Relaxed surfaces of CuS (P63/mmc)

Miller indices refer to the conventional cell with roughly a = 3.8 Å, c = 16.3 Å. A slab's termination, or an adsorbate's site, needn't be the most stable one. Unless it was free, the lattice is the bulk crystal's, which may come from another functional.

A (0001) slab (6 Cu and 6 S atoms), relaxed in r2SCAN with the first 4 atoms held:
12
Lattice="3.771 0 0 -1.8855 3.2658 0 0 0 28.1461" pbc="T T F"
S 0 0 12.206
Cu 1.886 1.089 12.905
S 1.886 1.089 15.241
Cu 0 2.177 15.241
Cu 1.886 1.089 7.084
S 0 2.177 7.051
Cu 0 2.177 9.328
S 0 0 10.11
Cu 1.886 1.089 17.539
S 0 0 18.273
S 0 0 20.444
Cu 0 2.177 20.651

A (11-20) slab (36 Cu and 36 S atoms), relaxed in r2SCAN with the first 24 atoms held:
72
Lattice="6.5316 0 0 0 16.3417 0 0 0 23.5675" pbc="T T F"
S 0 1.051 10.841
Cu 2.177 1.75 10.841
S 2.177 4.085 10.841
Cu 4.354 4.085 10.841
Cu 2.177 6.421 10.841
S 0 7.12 10.841
S 0 9.222 10.841
Cu 4.354 9.921 10.841
Cu 2.177 12.256 10.841
S 4.354 12.256 10.841
Cu 4.354 14.592 10.841
S 0 15.291 10.841
S 3.266 1.051 12.727
Cu 5.443 1.75 12.727
Cu 1.089 4.085 12.727
S 5.443 4.085 12.727
Cu 5.443 6.421 12.727
S 3.266 7.12 12.727
S 3.266 9.222 12.727
Cu 1.089 9.921 12.727
S 1.089 12.256 12.727
Cu 5.443 12.256 12.727
Cu 1.089 14.592 12.727
S 3.266 15.291 12.727
S 1.926 4.085 6.609
S 4.605 12.256 6.609
S 6.5 1.025 7.103
S 6.5 7.145 7.103
S 0.031 9.196 7.103
S 0.031 15.316 7.103
Cu 1.941 2.015 7.512
Cu 1.941 6.156 7.512
Cu 4.59 10.186 7.512
Cu 4.59 14.326 7.512
Cu 3.718 4.085 7.782
Cu 2.813 12.256 7.782
Cu 1.259 4.085 8.808
Cu 5.272 12.256 8.808
Cu 5.458 1.76 8.942
Cu 5.458 6.411 8.942
Cu 1.074 9.93 8.942
Cu 1.074 14.582 8.942
S 3.286 1.057 8.974
S 5.522 4.085 8.971
S 3.286 7.114 8.974
S 3.246 9.228 8.974
S 1.01 12.256 8.971
S 3.246 15.285 8.974
S 0.02 1.057 14.593
Cu 2.192 1.76 14.625
S 2.256 4.085 14.596
Cu 2.192 6.411 14.625
S 0.02 7.114 14.593
S 6.512 9.228 14.593
Cu 4.34 9.93 14.625
S 4.276 12.256 14.596
Cu 4.34 14.582 14.625
S 6.512 15.285 14.593
Cu 4.525 4.085 14.76
Cu 2.007 12.256 14.76
Cu 0.452 4.085 15.786
Cu 6.079 12.256 15.786
Cu 5.207 2.015 16.056
Cu 5.207 6.156 16.056
Cu 1.325 10.186 16.056
Cu 1.325 14.326 16.056
S 3.234 1.025 16.465
S 3.234 7.145 16.465
S 3.297 9.196 16.465
S 3.297 15.316 16.465
S 5.192 4.085 16.959
S 1.339 12.256 16.959

A (10-10) slab (48 Cu and 48 S atoms), relaxed in r2SCAN with the first 48 atoms held:
96
Lattice="3.771 0 0 0 32.6834 0 0 0 28.2917" pbc="T T F"
Cu 1.886 4.085 11.424
Cu 1.886 9.921 11.424
S 1.886 12.256 11.424
Cu 1.886 14.592 11.424
Cu 1.886 20.427 11.424
Cu 1.886 26.262 11.424
S 1.886 28.598 11.424
Cu 1.886 30.933 11.424
S 0 1.051 12.513
S 0 7.12 12.513
S 0 9.222 12.513
S 0 15.291 12.513
S 0 17.393 12.513
S 0 23.462 12.513
S 0 25.563 12.513
S 0 31.633 12.513
Cu 1.886 1.75 13.602
S 1.886 4.085 13.602
Cu 1.886 6.421 13.602
Cu 1.886 12.256 13.602
Cu 1.886 18.092 13.602
S 1.886 20.427 13.602
Cu 1.886 22.763 13.602
Cu 1.886 28.598 13.602
Cu 0 4.085 14.69
Cu 0 9.921 14.69
S 0 12.256 14.69
Cu 0 14.592 14.69
Cu 0 20.427 14.69
Cu 0 26.262 14.69
S 0 28.598 14.69
Cu 0 30.933 14.69
S 1.886 1.051 15.779
S 1.886 7.12 15.779
S 1.886 9.222 15.779
S 1.886 15.291 15.779
S 1.886 17.393 15.779
S 1.886 23.462 15.779
S 1.886 25.563 15.779
S 1.886 31.633 15.779
Cu 0 1.75 16.867
S 0 4.085 16.867
Cu 0 6.421 16.867
Cu 0 12.256 16.867
Cu 0 18.092 16.867
S 0 20.427 16.867
Cu 0 22.763 16.867
Cu 0 28.598 16.867
S 0 12.256 7.632
S 0 28.598 7.632
Cu 0 10.215 8.66
Cu 1.886 12.256 8.712
Cu 0 14.298 8.66
Cu 0 26.556 8.66
Cu 1.886 28.598 8.712
Cu 0 30.64 8.66
S 1.886 1.098 9.272
S 1.886 7.073 9.272
S 1.886 9.163 9.276
S 1.886 15.349 9.276
S 1.886 17.44 9.272
S 1.886 23.414 9.272
S 1.886 25.505 9.276
S 1.886 31.691 9.276
Cu 0 1.787 10.307
S 0 4.085 10.342
Cu 0 6.383 10.307
Cu 0 12.256 10.289
Cu 0 18.129 10.307
S 0 20.427 10.342
Cu 0 22.725 10.307
Cu 0 28.598 10.289
Cu 1.886 4.085 18.002
Cu 1.886 9.958 17.985
S 1.886 12.256 17.95
Cu 1.886 14.554 17.985
Cu 1.886 20.427 18.002
Cu 1.886 26.3 17.985
S 1.886 28.598 17.95
Cu 1.886 30.896 17.985
S 0 0.992 19.016
S 0 7.178 19.016
S 0 9.269 19.02
S 0 15.244 19.02
S 0 17.334 19.016
S 0 23.52 19.016
S 0 25.611 19.02
S 0 31.585 19.02
Cu 1.886 2.044 19.632
Cu 0 4.085 19.58
Cu 1.886 6.127 19.632
Cu 1.886 18.385 19.632
Cu 0 20.427 19.58
Cu 1.886 22.469 19.632
S 1.886 4.085 20.66
S 1.886 20.427 20.66

A (21-30) slab (54 Cu and 54 S atoms), relaxed in r2SCAN with the first 44 atoms held:
108
Lattice="9.9771 0 0 0 16.3417 0 0 0 25.6606" pbc="T T F"
Cu 1.425 1.75 10.773
S 1.425 4.085 10.773
Cu 1.425 6.421 10.773
Cu 1.425 12.256 10.773
Cu 3.563 4.085 11.185
Cu 3.563 9.921 11.185
S 3.563 12.256 11.185
Cu 3.563 14.592 11.185
S 5.701 1.051 11.596
S 5.701 7.12 11.596
S 5.701 9.222 11.596
S 5.701 15.291 11.596
Cu 7.839 1.75 12.007
S 7.839 4.085 12.007
Cu 7.839 6.421 12.007
Cu 7.839 12.256 12.007
Cu 0 4.085 12.419
Cu 0 9.921 12.419
S 0 12.256 12.419
Cu 0 14.592 12.419
S 2.138 1.051 12.83
S 2.138 7.12 12.83
S 2.138 9.222 12.83
S 2.138 15.291 12.83
Cu 4.276 1.75 13.242
S 4.276 4.085 13.242
Cu 4.276 6.421 13.242
Cu 4.276 12.256 13.242
Cu 6.414 4.085 13.653
Cu 6.414 9.921 13.653
S 6.414 12.256 13.653
Cu 6.414 14.592 13.653
S 8.552 1.051 14.065
S 8.552 7.12 14.065
S 8.552 9.222 14.065
S 8.552 15.291 14.065
Cu 0.713 1.75 14.476
S 0.713 4.085 14.476
Cu 0.713 6.421 14.476
Cu 0.713 12.256 14.476
Cu 2.851 4.085 14.888
Cu 2.851 9.921 14.888
S 2.851 12.256 14.888
Cu 2.851 14.592 14.888
S 4.88 12.256 7.052
Cu 2.849 12.256 7.615
S 8.313 4.085 7.798
S 6.431 9.142 7.939
Cu 4.447 10.188 7.928
Cu 4.447 14.324 7.928
S 6.431 15.37 7.939
S 6.334 1.07 7.979
S 6.334 7.101 7.979
S 0.877 12.256 8.444
Cu 8.217 2.038 8.728
Cu 8.217 6.133 8.728
Cu 8.789 12.256 8.935
S 2.84 1.083 9.137
S 2.84 7.088 9.137
S 2.886 9.171 9.152
S 2.886 15.341 9.152
Cu 9.866 4.085 9.26
Cu 0.88 10.175 9.316
Cu 0.88 14.337 9.316
Cu 4.798 12.256 9.357
Cu 4.924 1.805 9.57
S 5.006 4.085 9.556
Cu 4.924 6.365 9.57
Cu 7.211 4.085 9.861
Cu 7.095 9.927 9.92
Cu 7.095 14.586 9.92
S 6.963 12.256 10.004
S 9.274 1.058 10.394
S 9.274 7.113 10.394
S 9.208 9.227 10.401
S 9.208 15.285 10.401
S 5.045 1.056 15.26
S 5.045 7.114 15.26
S 4.979 9.229 15.267
S 4.979 15.284 15.267
Cu 7.158 1.756 15.74
S 7.29 4.085 15.656
Cu 7.158 6.415 15.74
Cu 7.042 12.256 15.799
Cu 9.329 9.976 16.091
S 9.247 12.256 16.104
Cu 9.329 14.536 16.091
Cu 3.395 2.004 16.345
Cu 9.455 4.085 16.304
Cu 3.395 6.166 16.345
Cu 4.387 12.256 16.401
S 1.39 1.001 16.508
S 1.39 7.17 16.508
S 1.436 9.254 16.524
S 1.436 15.258 16.524
Cu 5.464 4.085 16.726
Cu 6.036 10.208 16.932
Cu 6.036 14.304 16.932
S 3.399 4.085 17.216
S 7.822 0.972 17.721
Cu 9.807 2.018 17.733
Cu 9.807 6.153 17.733
S 7.822 7.199 17.721
S 7.919 9.241 17.682
S 7.919 15.272 17.682
S 5.94 12.256 17.862
Cu 1.427 4.085 18.045
S 9.373 4.085 18.608
